Relaxed structures from a DFT study of P in place of N at the 180° domain wall on (21-30) in wurtzite AlN

They can include metastable forms and reference structures, such as a clean host or a free molecule. Learned potentials proposed many of the starting structures, and made any amorphous part.

The defect with the wall at one place (Al108N107P), relaxed in r2SCAN+rVV10:
216
Lattice="9.9454 0 0 0 8.2116 0 -0.0002 2.931 27.5021" pbc="T T T"
N 2.644 0.246 0.373
N 7.615 0.246 0.376
Al 4.557 0.256 0.379
Al 9.528 0.257 0.38
N 0.157 1.986 0.712
Al 2.071 1.974 0.714
N 5.129 1.986 0.712
Al 7.043 1.974 0.716
N 2.64 5.532 1.393
Al 4.559 5.533 1.401
N 7.612 5.532 1.396
Al 9.531 5.534 1.402
N 0.171 7.282 1.702
Al 2.056 7.276 1.693
N 5.144 7.281 1.703
Al 7.028 7.276 1.697
N 2.655 2.595 2.381
Al 4.544 2.592 2.377
N 7.627 2.595 2.384
Al 9.516 2.593 2.377
N 0.169 4.344 2.719
Al 2.059 4.349 2.711
N 5.142 4.344 2.719
Al 7.032 4.35 2.716
N 2.651 7.873 3.385
Al 4.546 7.873 3.393
N 7.623 7.872 3.391
Al 9.518 7.874 3.39
N 0.165 1.418 3.727
Al 2.061 1.416 3.728
N 5.138 1.417 3.729
Al 7.034 1.417 3.733
N 2.652 4.935 4.404
Al 4.548 4.934 4.409
N 7.624 4.935 4.411
Al 9.519 4.935 4.408
N 0.165 6.695 4.729
Al 2.063 6.695 4.73
N 5.139 6.693 4.735
Al 7.035 6.696 4.74
N 2.653 2.004 5.415
Al 4.549 2.003 5.418
N 7.624 2.005 5.423
Al 9.521 2.005 5.416
N 0.166 3.76 5.754
Al 2.063 3.761 5.751
N 5.139 3.76 5.756
Al 7.036 3.762 5.762
N 2.655 7.284 6.416
Al 4.551 7.281 6.424
N 7.624 7.285 6.432
Al 9.52 7.286 6.414
N 0.166 0.83 6.763
Al 2.064 0.827 6.761
N 5.139 0.827 6.768
Al 7.035 0.831 6.774
N 2.653 4.347 7.441
Al 4.554 4.346 7.446
Al 9.523 4.347 7.445
N 7.627 4.349 7.456
N 0.165 6.109 7.747
Al 2.06 6.109 7.756
N 5.145 6.106 7.769
Al 7.036 6.108 7.781
N 2.652 1.414 8.452
Al 4.551 1.416 8.456
N 7.627 1.415 8.467
Al 9.522 1.421 8.451
N 0.156 3.177 8.803
Al 2.051 3.167 8.779
N 5.152 3.17 8.794
Al 7.049 3.175 8.814
N 2.671 6.707 9.429
Al 9.518 6.693 9.43
Al 4.551 6.699 9.453
N 7.624 6.691 9.483
N 0.164 8.438 9.79
Al 2.058 8.443 9.799
N 5.147 8.446 9.805
Al 7.031 8.452 9.82
N 2.672 3.747 10.458
Al 4.545 3.758 10.477
N 7.633 3.771 10.528
Al 9.535 3.784 10.522
N 0.226 5.535 10.713
Al 2.145 5.501 10.742
N 5.084 5.511 10.788
Al 7.008 5.519 10.817
Al 9.505 9.079 11.442
N 2.658 9.023 11.466
Al 4.564 9.054 11.476
N 7.596 9.064 11.495
N 0.224 2.539 11.77
Al 2.133 2.551 11.778
N 5.087 2.584 11.817
Al 7.002 2.579 11.85
Al 0.376 6.297 12.392
N 2.268 6.126 12.523
Al 5.123 6.134 12.571
N 7.019 6.144 12.581
Al 7.703 7.831 12.932
Al 2.767 7.865 12.94
N 4.657 7.888 12.949
N 9.634 7.919 12.898
Al 0.364 2.902 13.588
N 2.266 3.097 13.587
Al 5.114 3.138 13.621
N 7.017 3.127 13.641
Al 2.691 4.914 13.927
N 4.615 4.93 13.944
Al 7.371 4.925 13.947
P 9.583 4.924 13.913
Al 0.251 8.373 14.64
N 2.144 8.419 14.623
Al 5.258 8.442 14.626
N 7.147 8.432 14.625
N 9.616 1.906 14.986
Al 2.764 1.957 14.982
N 4.636 1.964 14.996
Al 7.715 1.992 14.951
N 2.228 5.517 15.692
Al 5.153 5.52 15.679
N 7.03 5.524 15.695
Al 0.357 5.572 15.883
Al 2.765 7.29 16.002
N 4.643 7.297 15.995
Al 7.708 7.258 15.998
N 9.612 7.291 16.063
Al 0.252 2.576 16.668
N 2.15 2.571 16.661
Al 5.247 2.571 16.671
N 7.145 2.578 16.66
Al 2.762 4.315 17.033
N 4.641 4.317 17.028
Al 7.709 4.347 17.004
N 9.615 4.327 17.085
Al 0.26 7.892 17.729
N 2.158 7.866 17.694
Al 5.239 7.865 17.689
N 7.133 7.866 17.691
Al 2.75 9.623 18.029
N 4.647 9.621 18.029
Al 7.723 9.625 18.025
N 9.617 9.638 18.046
N 2.157 4.926 18.714
Al 5.24 4.926 18.707
N 7.133 4.929 18.708
Al 0.259 4.921 18.758
Al 2.75 6.687 19.043
N 4.646 6.686 19.037
Al 7.721 6.689 19.043
N 9.621 6.69 19.06
Al 0.263 10.216 19.732
N 2.161 10.212 19.72
Al 5.237 10.209 19.719
N 7.132 10.21 19.718
Al 2.754 3.756 20.064
N 4.648 3.755 20.06
Al 7.72 3.756 20.061
N 9.615 3.752 20.091
Al 0.265 7.279 20.746
N 2.162 7.278 20.734
Al 5.236 7.276 20.73
N 7.133 7.278 20.733
Al 2.751 9.036 21.07
N 4.647 9.034 21.069
Al 7.723 9.036 21.069
N 9.62 9.036 21.077
Al 5.237 4.344 21.748
N 7.132 4.346 21.75
Al 0.265 4.345 21.767
N 2.162 4.346 21.751
Al 2.752 6.104 22.085
N 4.648 6.103 22.081
Al 7.723 6.104 22.084
N 9.62 6.103 22.091
Al 0.263 9.624 22.767
N 2.162 9.625 22.761
Al 5.237 9.623 22.761
N 7.134 9.625 22.761
Al 2.754 3.171 23.096
N 4.648 3.17 23.096
Al 7.724 3.172 23.096
N 9.62 3.17 23.107
Al 0.266 6.693 23.777
N 2.162 6.69 23.773
Al 5.238 6.691 23.77
N 7.134 6.69 23.773
Al 2.754 8.447 24.106
N 4.649 8.447 24.11
Al 7.726 8.447 24.107
N 9.621 8.448 24.115
Al 0.268 3.758 24.795
N 2.158 3.764 24.784
Al 5.241 3.758 24.789
N 7.13 3.764 24.784
Al 2.756 5.515 25.125
N 4.645 5.513 25.119
Al 7.728 5.515 25.126
N 9.617 5.513 25.123
Al 0.271 9.044 25.808
N 2.156 9.038 25.797
Al 5.244 9.043 25.805
N 7.129 9.038 25.798
Al 2.741 10.785 26.101
N 4.66 10.787 26.108
Al 7.712 10.786 26.102
N 9.632 10.787 26.112
Al 0.256 6.135 26.789
N 2.17 6.123 26.79
Al 5.229 6.134 26.787
N 7.143 6.122 26.791
Al 2.743 7.852 27.122
N 4.656 7.862 27.127
Al 7.715 7.852 27.124
N 9.628 7.863 27.129

The defect with the wall at one place (Al108N107P), relaxed in r2SCAN+rVV10:
216
Lattice="9.9454 0 0 0 8.2116 0 -0.0002 2.931 27.5021" pbc="T T T"
N 2.642 0.245 0.375
N 7.613 0.246 0.374
Al 4.555 0.257 0.381
Al 9.526 0.257 0.38
N 0.154 1.986 0.712
Al 2.068 1.973 0.716
N 5.126 1.987 0.713
Al 7.04 1.974 0.715
N 2.636 5.532 1.393
Al 4.555 5.534 1.402
N 7.608 5.532 1.393
Al 9.527 5.535 1.401
N 0.166 7.282 1.702
Al 2.051 7.276 1.695
N 5.138 7.282 1.706
Al 7.023 7.276 1.695
N 2.648 2.595 2.383
Al 4.537 2.593 2.378
N 7.62 2.596 2.383
Al 9.509 2.594 2.375
N 0.162 4.344 2.717
N 5.134 4.345 2.721
Al 2.052 4.35 2.712
Al 7.024 4.351 2.713
N 2.642 7.873 3.389
Al 4.537 7.874 3.396
N 7.614 7.873 3.389
Al 9.509 7.875 3.388
N 0.155 1.418 3.726
Al 2.052 1.416 3.73
N 5.128 1.418 3.732
Al 7.024 1.417 3.731
N 2.64 4.937 4.405
Al 4.535 4.936 4.41
N 7.612 4.937 4.407
Al 9.508 4.937 4.405
N 0.154 6.696 4.727
Al 2.052 6.697 4.736
N 5.125 6.695 4.741
Al 7.022 6.697 4.735
N 2.639 2.005 5.419
Al 4.535 2.004 5.421
N 7.61 2.007 5.419
Al 9.507 2.006 5.412
N 0.151 3.76 5.749
Al 2.048 3.762 5.752
N 5.125 3.762 5.758
Al 7.02 3.764 5.756
N 2.638 7.285 6.427
Al 4.532 7.284 6.431
N 7.607 7.288 6.425
Al 9.505 7.289 6.408
N 0.15 0.832 6.76
Al 2.048 0.831 6.767
N 5.121 0.83 6.774
Al 7.017 0.833 6.768
N 2.636 4.348 7.44
Al 4.532 4.347 7.447
Al 9.503 4.349 7.436
N 7.606 4.353 7.446
N 0.151 6.108 7.738
Al 2.047 6.106 7.772
N 5.116 6.107 7.781
Al 7.01 6.111 7.769
Al 9.503 1.426 8.447
N 2.632 1.418 8.461
Al 4.532 1.417 8.468
N 7.606 1.422 8.459
N 0.141 3.183 8.792
Al 2.037 3.179 8.787
N 5.124 3.177 8.8
Al 7.021 3.179 8.8
Al 9.494 6.705 9.399
N 2.629 6.688 9.463
Al 4.521 6.694 9.473
N 7.598 6.7 9.456
N 0.138 8.447 9.783
Al 2.039 8.439 9.799
N 5.12 8.448 9.817
Al 7.01 8.457 9.804
N 2.638 3.775 10.47
Al 4.523 3.765 10.489
N 7.609 3.77 10.502
Al 9.509 3.775 10.5
N 0.14 5.552 10.739
Al 2.034 5.525 10.832
N 5.102 5.518 10.829
Al 6.979 5.524 10.8
N 2.651 8.999 11.489
Al 4.526 9.027 11.518
N 7.606 9.059 11.499
Al 9.497 9.073 11.462
N 0.209 2.549 11.756
Al 2.134 2.551 11.772
N 5.076 2.575 11.82
Al 6.996 2.59 11.824
Al 9.418 6.307 12.297
N 2.632 6.106 12.507
Al 4.529 6.124 12.526
N 7.524 6.161 12.46
Al 2.058 7.838 12.842
N 0.136 7.947 12.82
Al 7.001 7.89 12.84
N 5.099 7.871 12.873
Al 0.373 2.867 13.575
N 2.278 3.054 13.581
Al 5.147 3.158 13.62
N 7.065 3.154 13.612
Al 7.525 4.93 13.923
P 9.805 4.935 13.941
Al 2.641 4.882 13.966
N 4.626 4.912 13.967
N 2.165 8.402 14.646
N 7.159 8.442 14.634
Al 0.244 8.372 14.671
Al 5.24 8.445 14.663
Al 7.728 1.993 14.935
Al 2.786 1.932 14.971
N 9.622 1.905 14.988
N 4.658 1.97 14.991
N 2.259 5.514 15.738
Al 5.197 5.508 15.655
N 7.084 5.524 15.652
Al 0.393 5.588 15.945
Al 2.792 7.28 16.005
N 4.667 7.282 16.002
Al 7.723 7.266 15.985
N 9.62 7.292 16.08
N 7.166 2.58 16.65
Al 0.276 2.577 16.668
N 2.175 2.566 16.657
Al 5.27 2.571 16.67
Al 2.801 4.306 17.047
N 4.68 4.317 17.027
Al 7.731 4.348 16.994
N 9.633 4.322 17.1
Al 0.28 7.898 17.741
N 2.177 7.862 17.699
Al 5.259 7.86 17.694
N 7.151 7.863 17.687
Al 2.768 9.62 18.028
N 4.667 9.618 18.026
Al 7.74 9.625 18.017
N 9.635 9.642 18.047
N 2.178 4.919 18.723
Al 5.262 4.924 18.708
N 7.154 4.93 18.701
Al 0.279 4.916 18.771
Al 2.768 6.683 19.046
N 4.664 6.682 19.04
Al 7.739 6.689 19.04
N 9.64 6.688 19.063
Al 0.279 10.216 19.735
N 2.178 10.209 19.721
Al 5.253 10.206 19.717
N 7.148 10.209 19.713
N 9.629 3.749 20.098
Al 2.771 3.751 20.071
N 4.666 3.753 20.06
Al 7.734 3.756 20.057
Al 0.28 7.278 20.75
N 2.176 7.275 20.737
Al 5.251 7.274 20.731
N 7.147 7.277 20.731
Al 2.765 9.033 21.072
N 4.661 9.033 21.069
Al 7.736 9.036 21.067
N 9.633 9.035 21.078
Al 5.25 4.343 21.749
N 7.144 4.345 21.747
Al 0.277 4.343 21.772
N 2.174 4.344 21.756
Al 2.764 6.102 22.087
N 4.659 6.101 22.083
Al 7.734 6.103 22.084
N 9.631 6.102 22.094
Al 0.273 9.623 22.768
N 2.172 9.623 22.762
Al 5.247 9.622 22.761
N 7.144 9.624 22.759
Al 2.763 3.169 23.099
N 4.658 3.169 23.097
Al 7.733 3.171 23.095
N 9.628 3.168 23.11
Al 0.273 6.692 23.779
N 2.17 6.689 23.775
Al 5.246 6.691 23.771
N 7.142 6.689 23.773
Al 2.761 8.445 24.108
N 4.656 8.447 24.111
Al 7.733 8.446 24.106
N 9.628 8.447 24.115
Al 0.273 3.757 24.797
N 2.163 3.762 24.786
Al 5.246 3.757 24.79
N 7.135 3.763 24.783
Al 2.761 5.514 25.128
N 4.649 5.512 25.12
Al 7.732 5.514 25.126
N 9.622 5.512 25.124
Al 0.274 9.043 25.808
N 2.159 9.037 25.797
Al 5.247 9.043 25.806
N 7.131 9.037 25.796
Al 2.744 10.784 26.103
N 4.662 10.787 26.11
Al 7.715 10.785 26.101
N 9.634 10.786 26.113
Al 0.257 6.135 26.789
N 2.171 6.121 26.791
Al 5.229 6.134 26.788
N 7.143 6.121 26.79
Al 2.743 7.851 27.123
N 4.656 7.863 27.128
Al 7.715 7.851 27.122
N 9.628 7.862 27.129

The defect with the wall at one place (Al108N107P), relaxed in r2SCAN+rVV10:
216
Lattice="9.9454 0 0 0 8.2116 0 -0.0002 2.931 27.5021" pbc="T T T"
N 2.645 0.245 0.376
N 7.616 0.245 0.375
Al 4.558 0.257 0.381
Al 9.53 0.257 0.382
N 0.157 1.986 0.713
Al 2.071 1.973 0.717
N 5.129 1.987 0.713
Al 7.043 1.973 0.715
N 2.639 5.532 1.395
Al 4.557 5.534 1.403
N 7.61 5.532 1.394
Al 9.53 5.535 1.402
N 0.169 7.282 1.703
Al 2.054 7.276 1.697
N 5.141 7.282 1.707
Al 7.025 7.276 1.695
N 2.65 2.595 2.384
Al 4.539 2.593 2.378
N 7.622 2.595 2.382
Al 9.512 2.594 2.375
N 0.164 4.344 2.719
N 5.136 4.345 2.722
Al 7.026 4.35 2.713
Al 2.054 4.35 2.715
N 2.643 7.872 3.392
Al 4.538 7.874 3.396
N 7.615 7.873 3.388
Al 9.511 7.875 3.389
N 0.157 1.418 3.726
Al 2.053 1.417 3.732
N 5.129 1.418 3.731
Al 7.025 1.416 3.729
N 2.641 4.936 4.41
Al 4.536 4.935 4.411
N 7.614 4.936 4.407
Al 9.51 4.936 4.406
N 0.155 6.695 4.729
Al 2.053 6.696 4.74
N 5.126 6.694 4.741
Al 7.023 6.696 4.734
N 2.639 2.006 5.421
Al 4.535 2.004 5.42
N 7.611 2.006 5.417
Al 9.508 2.005 5.411
N 0.152 3.76 5.751
Al 2.049 3.763 5.759
N 5.124 3.761 5.759
Al 7.02 3.762 5.754
N 2.637 7.286 6.432
Al 4.532 7.284 6.43
N 7.608 7.285 6.423
Al 9.505 7.287 6.41
N 0.149 0.832 6.758
Al 2.047 0.832 6.77
N 5.121 0.83 6.771
Al 7.017 0.831 6.764
Al 4.529 4.348 7.449
N 7.605 4.349 7.444
Al 9.503 4.348 7.436
N 2.633 4.349 7.452
N 0.152 6.106 7.741
Al 2.048 6.109 7.782
N 5.116 6.108 7.779
Al 7.01 6.107 7.765
Al 9.5 1.425 8.443
N 2.632 1.422 8.462
Al 4.529 1.417 8.463
N 7.603 1.418 8.455
N 0.141 3.181 8.793
Al 2.037 3.18 8.806
N 5.116 3.175 8.801
Al 7.015 3.175 8.797
N 7.602 6.694 9.45
Al 9.5 6.702 9.403
N 2.629 6.698 9.477
Al 4.52 6.695 9.472
N 0.147 8.447 9.772
Al 7.007 8.447 9.796
Al 2.045 8.457 9.81
N 5.113 8.451 9.814
N 2.616 3.766 10.502
Al 4.51 3.761 10.489
N 7.603 3.76 10.493
Al 9.502 3.779 10.486
Al 2.049 5.53 10.848
N 5.101 5.515 10.815
Al 6.98 5.514 10.787
N 0.146 5.554 10.753
Al 9.505 9.045 11.443
N 2.632 9.044 11.507
Al 4.515 9.037 11.511
N 7.611 9.034 11.483
N 0.159 2.551 11.79
N 5.109 2.578 11.823
Al 6.981 2.565 11.821
Al 2.056 2.594 11.875
Al 9.394 6.295 12.314
N 2.697 6.117 12.535
Al 4.582 6.116 12.536
N 7.53 6.141 12.457
N 0.144 7.934 12.815
Al 2.075 7.855 12.842
Al 7.002 7.878 12.83
N 5.1 7.885 12.857
Al 9.408 2.891 13.466
N 7.501 3.066 13.532
N 2.71 3.166 13.539
Al 4.627 3.175 13.538
Al 2.256 4.928 13.925
N 5.154 4.931 13.879
Al 7.141 4.903 13.872
P 9.922 4.938 13.926
N 2.174 8.433 14.639
N 7.145 8.389 14.639
Al 0.256 8.401 14.66
Al 5.236 8.441 14.65
Al 7.658 1.913 15.018
N 9.578 1.888 15.015
Al 2.771 1.961 14.976
N 4.692 1.969 14.995
N 2.276 5.534 15.735
Al 5.253 5.513 15.671
N 7.154 5.5 15.68
Al 0.382 5.594 15.96
Al 7.753 7.238 15.987
Al 2.803 7.295 15.998
N 4.675 7.274 15.994
N 9.645 7.305 16.075
Al 0.276 2.577 16.65
N 2.176 2.58 16.652
Al 5.265 2.575 16.671
N 7.151 2.576 16.684
Al 2.808 4.321 17.037
N 4.685 4.325 17.017
Al 7.755 4.337 17.009
N 9.649 4.317 17.11
Al 0.292 7.905 17.74
N 2.188 7.871 17.696
Al 5.268 7.862 17.688
N 7.162 7.858 17.685
Al 2.771 9.627 18.026
N 4.668 9.619 18.026
Al 7.749 9.616 18.035
N 9.643 9.646 18.049
N 2.19 4.924 18.721
Al 5.271 4.926 18.706
N 7.163 4.925 18.708
Al 0.292 4.915 18.777
Al 2.778 6.689 19.043
N 4.674 6.685 19.037
Al 7.748 6.686 19.041
N 9.65 6.689 19.061
Al 0.286 10.218 19.735
N 2.184 10.214 19.721
Al 5.258 10.206 19.718
N 7.154 10.207 19.722
Al 2.78 3.755 20.069
N 4.673 3.754 20.058
Al 7.741 3.754 20.064
N 9.636 3.75 20.102
Al 0.287 7.279 20.749
N 2.184 7.277 20.735
Al 5.258 7.275 20.73
N 7.155 7.276 20.733
Al 2.771 9.036 21.071
N 4.667 9.033 21.069
Al 7.743 9.034 21.073
N 9.641 9.035 21.079
Al 5.256 4.343 21.749
Al 0.284 4.344 21.775
N 2.181 4.346 21.755
N 7.15 4.345 21.752
Al 2.77 6.104 22.087
N 4.666 6.102 22.081
Al 7.74 6.102 22.085
N 9.638 6.103 22.094
Al 0.279 9.624 22.77
N 2.178 9.625 22.762
Al 5.252 9.622 22.762
N 7.15 9.623 22.762
Al 2.769 3.17 23.099
N 4.663 3.169 23.097
Al 7.739 3.17 23.098
N 9.634 3.168 23.112
Al 0.279 6.692 23.779
N 2.175 6.69 23.775
Al 5.251 6.691 23.771
N 7.147 6.689 23.774
Al 2.766 8.446 24.108
N 4.661 8.447 24.111
Al 7.738 8.445 24.108
N 9.633 8.447 24.116
Al 0.278 3.757 24.799
N 2.168 3.763 24.787
Al 5.25 3.757 24.791
N 7.14 3.763 24.785
Al 2.765 5.515 25.128
N 4.654 5.512 25.12
Al 7.737 5.514 25.127
N 9.626 5.512 25.125
Al 0.278 9.043 25.81
N 2.163 9.037 25.798
Al 5.25 9.043 25.807
N 7.135 9.037 25.797
Al 2.748 10.784 26.103
N 4.666 10.787 26.111
Al 7.719 10.784 26.102
N 9.638 10.786 26.114
Al 0.261 6.135 26.79
N 2.175 6.121 26.792
Al 5.233 6.135 26.788
N 7.146 6.121 26.791
Al 2.746 7.851 27.124
N 4.66 7.863 27.129
Al 7.718 7.851 27.123
N 9.632 7.862 27.13

The defect with the wall at one place (Al108N107P), relaxed in r2SCAN+rVV10:
216
Lattice="9.9454 0 0 0 8.2116 0 -0.0002 2.931 27.5021" pbc="T T T"
N 2.645 0.245 0.377
N 7.616 0.245 0.375
Al 4.558 0.257 0.382
Al 9.529 0.257 0.382
N 0.157 1.986 0.714
Al 2.071 1.973 0.718
N 5.128 1.987 0.714
Al 7.042 1.973 0.716
N 2.638 5.531 1.396
Al 4.557 5.534 1.404
N 7.61 5.531 1.394
Al 9.529 5.534 1.403
N 0.168 7.281 1.704
Al 2.053 7.275 1.698
N 5.14 7.282 1.707
Al 7.025 7.275 1.695
N 2.65 2.595 2.386
Al 4.538 2.592 2.379
N 7.622 2.595 2.383
Al 9.511 2.593 2.377
N 0.163 4.344 2.72
Al 2.053 4.349 2.716
N 5.135 4.344 2.723
Al 7.025 4.349 2.714
N 2.643 7.872 3.392
Al 4.537 7.873 3.396
N 7.615 7.872 3.388
Al 9.51 7.874 3.39
N 0.156 1.417 3.727
Al 2.052 1.416 3.734
N 5.128 1.417 3.732
Al 7.024 1.415 3.73
N 2.64 4.935 4.412
Al 4.535 4.934 4.412
N 7.613 4.935 4.407
Al 9.509 4.934 4.407
N 0.154 6.694 4.729
Al 2.051 6.695 4.74
N 5.125 6.693 4.741
Al 7.022 6.695 4.734
N 2.638 2.004 5.423
Al 4.534 2.003 5.422
N 7.61 2.004 5.418
Al 9.507 2.004 5.413
N 0.151 3.758 5.753
Al 2.048 3.761 5.761
N 5.122 3.76 5.76
Al 7.019 3.76 5.755
N 2.636 7.284 6.433
Al 4.53 7.282 6.43
N 7.607 7.284 6.422
Al 9.504 7.286 6.41
N 0.148 0.83 6.761
Al 2.046 0.83 6.773
N 5.12 0.828 6.772
Al 7.016 0.829 6.766
N 7.604 4.347 7.445
Al 9.502 4.345 7.439
N 2.632 4.346 7.455
Al 4.527 4.345 7.451
N 0.151 6.104 7.74
Al 2.046 6.107 7.782
N 5.114 6.106 7.778
Al 7.009 6.106 7.764
Al 9.499 1.424 8.445
N 2.63 1.42 8.466
Al 4.526 1.415 8.464
N 7.601 1.415 8.457
N 0.139 3.178 8.797
Al 2.035 3.177 8.81
N 5.114 3.173 8.804
Al 7.013 3.173 8.797
N 7.601 6.692 9.447
Al 9.498 6.7 9.4
N 2.627 6.696 9.476
Al 4.517 6.693 9.469
N 0.145 8.444 9.776
N 5.112 8.448 9.815
Al 7.007 8.444 9.802
Al 2.044 8.454 9.816
N 2.614 3.763 10.509
Al 4.51 3.757 10.495
N 7.6 3.759 10.492
Al 9.5 3.773 10.496
N 0.145 5.551 10.747
Al 2.048 5.53 10.849
N 5.099 5.514 10.81
Al 6.976 5.515 10.783
Al 9.502 9.049 11.444
N 2.628 9.035 11.514
Al 4.516 9.035 11.508
N 7.605 9.028 11.488
N 0.15 2.553 11.806
N 5.102 2.579 11.836
Al 6.982 2.563 11.815
Al 2.051 2.588 11.874
Al 9.387 6.288 12.301
N 2.697 6.118 12.533
Al 4.587 6.108 12.529
N 7.52 6.144 12.451
N 0.154 7.928 12.824
Al 2.056 7.855 12.877
N 5.12 7.884 12.874
Al 6.995 7.883 12.87
Al 9.403 2.869 13.515
N 7.534 3.064 13.529
N 2.703 3.145 13.572
Al 4.59 3.155 13.568
Al 2.26 4.932 13.922
N 5.144 4.919 13.872
Al 7.142 4.905 13.861
P 9.921 4.939 13.914
N 2.636 8.441 14.567
N 7.63 8.409 14.559
Al 9.552 8.388 14.575
Al 4.552 8.469 14.556
N 0.163 1.902 14.931
Al 7.027 1.925 14.911
Al 2.08 1.973 14.9
N 5.127 1.976 14.925
N 2.27 5.53 15.734
Al 5.254 5.521 15.658
N 7.148 5.497 15.668
Al 0.378 5.6 15.947
Al 7.731 7.221 16.021
Al 2.794 7.273 16.036
N 4.696 7.27 16
N 9.649 7.295 16.096
Al 0.267 2.588 16.698
N 2.189 2.59 16.683
Al 5.255 2.587 16.698
N 7.18 2.575 16.676
Al 2.811 4.318 17.035
N 4.686 4.334 17.012
Al 7.758 4.33 16.995
N 9.648 4.327 17.108
Al 0.294 7.906 17.737
N 2.187 7.876 17.704
Al 5.27 7.865 17.678
N 7.156 7.863 17.69
Al 2.777 9.633 18.023
N 4.669 9.619 18.026
Al 7.751 9.621 18.02
N 9.639 9.641 18.055
N 2.192 4.93 18.72
Al 5.273 4.933 18.703
N 7.165 4.928 18.7
Al 0.294 4.924 18.776
Al 2.78 6.691 19.05
N 4.675 6.691 19.035
Al 7.75 6.686 19.043
N 9.651 6.694 19.064
Al 0.289 10.219 19.74
N 2.186 10.215 19.722
Al 5.262 10.208 19.719
N 7.156 10.208 19.716
Al 2.78 3.758 20.067
N 4.675 3.757 20.054
Al 7.742 3.756 20.058
N 9.638 3.753 20.099
N 2.185 7.28 20.738
Al 5.26 7.277 20.729
N 7.156 7.278 20.732
Al 0.288 7.282 20.751
Al 2.773 9.039 21.072
N 4.669 9.036 21.069
Al 7.744 9.037 21.07
N 9.641 9.038 21.081
Al 5.257 4.345 21.747
N 7.151 4.346 21.748
Al 0.285 4.346 21.773
N 2.182 4.347 21.754
Al 2.771 6.105 22.088
N 4.667 6.104 22.081
Al 7.741 6.104 22.085
N 9.639 6.104 22.095
Al 0.28 9.626 22.771
N 2.179 9.626 22.764
Al 5.253 9.624 22.762
N 7.151 9.625 22.761
Al 2.77 3.172 23.099
N 4.664 3.172 23.096
Al 7.74 3.172 23.096
N 9.635 3.17 23.111
Al 0.279 6.694 23.78
N 2.176 6.691 23.776
Al 5.252 6.692 23.771
N 7.148 6.69 23.773
Al 2.767 8.447 24.109
N 4.662 8.448 24.111
Al 7.738 8.447 24.107
N 9.634 8.448 24.117
Al 0.278 3.758 24.799
N 2.169 3.764 24.787
Al 5.251 3.758 24.79
N 7.14 3.764 24.784
Al 2.766 5.516 25.129
N 4.655 5.514 25.12
Al 7.737 5.515 25.127
N 9.627 5.513 25.125
Al 0.278 9.044 25.811
N 2.164 9.038 25.799
Al 5.251 9.044 25.807
N 7.136 9.038 25.797
Al 2.748 10.785 26.104
N 4.666 10.788 26.11
Al 7.719 10.785 26.102
N 9.638 10.787 26.114
Al 0.261 6.135 26.791
N 2.175 6.121 26.793
Al 5.233 6.135 26.788
N 7.147 6.121 26.791
Al 2.746 7.851 27.125
N 4.66 7.864 27.13
Al 7.718 7.851 27.123
N 9.632 7.863 27.13
